Relaxed structures from a DFT study of a 5-layer stack of GaSe in AbbA BccB CaaC AbbA BccB stacking; sites lettered from the bottom, anions in capitals

They can include metastable forms, forms that only their symmetry keeps from distorting, and reference structures, such as a clean host or a free molecule. Many lattices were held, and may come from another functional.

A free-standing sheet (10 Ga and 10 Se atoms), relaxed in r2SCAN+rVV10:
20
Lattice="3.2484 -1.8754 0 3.2484 1.8754 0 0 0 51" pbc="T T F"
Se 0 0 7.01
Ga 2.166 0 8.172
Ga 2.166 0 10.605
Se 0 0 11.768
Se 2.166 0 15.071
Ga 4.331 0 16.233
Ga 4.331 0 18.665
Se 2.166 0 19.827
Se 4.331 0 23.122
Ga 0 0 24.284
Ga 0 0 26.716
Se 4.331 0 27.878
Se 0 0 31.173
Ga 2.166 0 32.335
Ga 2.166 0 34.767
Se 0 0 35.929
Se 2.166 0 39.233
Ga 4.331 0 40.395
Ga 4.331 0 42.827
Se 2.166 0 43.99

A free-standing sheet (10 Ga and 10 Se atoms), relaxed in rev-vdW-DF2:
20
Lattice="3.2759 -1.8914 0 3.2759 1.8914 0 0 0 51" pbc="T T F"
Se 0 0 7.02
Ga 2.184 0 8.202
Ga 2.184 0 10.654
Se 0 0 11.839
Se 2.184 0 15.057
Ga 4.368 0 16.241
Ga 4.368 0 18.692
Se 2.184 0 19.877
Se 4.368 0 23.09
Ga 0 0 24.274
Ga 0 0 26.725
Se 4.368 0 27.91
Se 0 0 31.123
Ga 2.184 0 32.307
Ga 2.184 0 34.758
Se 0 0 35.943
Se 2.184 0 39.162
Ga 4.368 0 40.346
Ga 4.368 0 42.798
Se 2.184 0 43.98

A free-standing sheet (10 Ga and 10 Se atoms), relaxed in optB86b-vdW:
20
Lattice="3.2677 -1.8866 0 3.2677 1.8866 0 0 0 51" pbc="T T F"
Se 0 0 7.034
Ga 2.178 0 8.219
Ga 2.178 0 10.666
Se 0 0 11.853
Se 2.178 0 15.066
Ga 4.357 0 16.252
Ga 4.357 0 18.698
Se 2.178 0 19.885
Se 4.357 0 23.091
Ga 0 0 24.277
Ga 0 0 26.723
Se 4.357 0 27.91
Se 0 0 31.115
Ga 2.178 0 32.301
Ga 2.178 0 34.748
Se 0 0 35.935
Se 2.178 0 39.147
Ga 4.357 0 40.334
Ga 4.357 0 42.781
Se 2.178 0 43.966

A free-standing sheet (10 Ga and 10 Se atoms), relaxed in LDA:
20
Lattice="3.2099 -1.8532 0 3.2099 1.8532 0 0 0 51" pbc="T T F"
Se 0 0 7.452
Ga 2.14 0 8.619
Ga 2.14 0 11.023
Se 0 0 12.193
Se 2.14 0 15.289
Ga 4.28 0 16.458
Ga 4.28 0 18.863
Se 2.14 0 20.033
Se 4.28 0 23.128
Ga 0 0 24.297
Ga 0 0 26.702
Se 4.28 0 27.872
Se 0 0 30.968
Ga 2.14 0 32.137
Ga 2.14 0 34.542
Se 0 0 35.711
Se 2.14 0 38.807
Ga 4.28 0 39.976
Ga 4.28 0 42.381
Se 2.14 0 43.548
